Relaxed surfaces of PbHfO3 (R3c)

Miller indices refer to the conventional cell with roughly a = 5.8 Å, c = 14.4 Å. A slab's termination, or an adsorbate's site, needn't be the most stable one. Unless it was free, the lattice is the bulk crystal's, which may come from another functional.

A (11-26) slab (24 Hf, 72 O and 24 Pb atoms), relaxed in r2SCAN with the first 44 atoms held:
120
Lattice="10.1178 0 0 -3.3726 15.1471 0 0 0 26.1537" pbc="T T F"
Pb 1.686 1.063 11.218
Pb 3.373 4.85 11.218
Pb 5.059 8.637 11.218
Pb 6.745 12.423 11.218
O 0.983 6.185 11.633
O 4.356 13.759 11.633
O 5.688 6.284 11.715
O -1.057 13.858 11.715
O 9.061 2.556 11.763
O 4.356 2.655 11.845
O 2.316 10.13 11.763
O 7.728 10.228 11.845
Hf 8.431 0.503 11.897
Hf 0 4.289 11.897
Hf 1.686 8.076 11.897
Hf 3.373 11.863 11.897
O 1.76 3.496 12.538
O 5.133 11.069 12.538
O 0.074 0.024 12.798
O 3.446 7.597 12.798
Pb 6.745 3.316 13.077
Pb 8.431 7.103 13.077
Pb 0 10.89 13.077
Pb 1.686 14.676 13.077
O 2.669 0.865 13.492
O 6.042 8.438 13.492
O 7.375 0.963 13.574
O 4.002 4.809 13.622
O 0.629 8.537 13.574
O -2.743 12.382 13.622
O -0.703 4.908 13.703
O 2.669 12.481 13.703
Hf 3.373 2.755 13.756
Hf 5.059 6.542 13.756
Hf 6.745 10.329 13.756
Hf -1.686 14.116 13.756
O 6.819 5.748 14.397
O 0.074 13.322 14.397
O 5.133 2.277 14.657
O -1.612 9.85 14.657
Pb 0 1.782 14.936
Pb 1.686 5.569 14.936
Pb 3.373 9.356 14.936
Pb 5.059 13.142 14.936
Pb 3.836 0.299 7.501
Pb 7.208 7.873 7.501
O 0.801 1.716 7.792
O 4.173 9.289 7.792
O 2.314 5.576 7.864
O 5.687 13.15 7.864
O 5.713 1.207 8.231
O -1.033 8.781 8.231
Hf 1.73 3.562 8.312
O 7.898 5.936 8.288
Hf 3.462 7.326 8.296
Hf 5.102 11.136 8.312
O 1.153 13.51 8.288
Hf -3.283 14.899 8.296
O 5.085 6.565 8.873
O -1.66 14.138 8.873
O 3.355 2.977 9.093
O 6.727 10.55 9.093
Pb -0.142 6.638 9.238
Pb 3.23 14.212 9.238
Pb 8.235 2.765 9.438
Pb 1.49 10.338 9.438
O 0.65 3.947 9.836
O 4.022 11.52 9.836
O 9.381 0.295 9.939
O 6.178 3.853 9.883
O 2.636 7.869 9.939
O -0.567 11.426 9.883
Hf 5.051 2.062 9.971
Hf 6.749 5.816 10
Hf -1.695 9.636 9.971
Hf 0.004 13.39 10
O 3.876 0.35 10.078
O 7.249 7.924 10.078
O 6.819 1.248 10.746
O 0.073 8.821 10.746
O 8.5 5.31 10.967
O 1.755 12.883 10.967
O 7.91 3.032 15.3
O 1.165 10.606 15.3
O 2.304 3.202 15.46
O -1.035 7.035 15.538
O 5.677 10.775 15.46
O 2.338 14.608 15.538
Hf 6.768 1.167 15.599
Hf 8.417 5.071 15.616
O 4.344 7.021 15.609
Hf 0.023 8.74 15.599
Hf 1.672 12.644 15.616
O -2.401 14.595 15.609
O 8.504 0.328 16.248
O 1.759 7.902 16.248
O -0.012 4.427 16.612
O 3.36 12 16.612
Pb 5.17 3.891 16.829
Pb -1.575 11.465 16.829
Hf 1.722 3.421 17.311
O 7.292 4.885 17.301
Hf 3.471 7.202 17.327
Hf 5.095 10.995 17.311
O 0.547 12.458 17.301
Hf -3.274 14.776 17.327
O 0.37 1.803 17.36
O 6.356 2.052 17.397
O 2.575 5.341 17.409
O 3.743 9.376 17.36
O -0.389 9.625 17.397
O 5.947 12.914 17.409
Pb 8.278 3.027 18.128
Pb 1.533 10.6 18.128
O 3.163 2.401 18.188
O 6.535 9.974 18.188
Pb 3.588 0.256 18.459
Pb 6.961 7.829 18.459
O 4.964 7.072 18.572
O -1.782 14.645 18.572
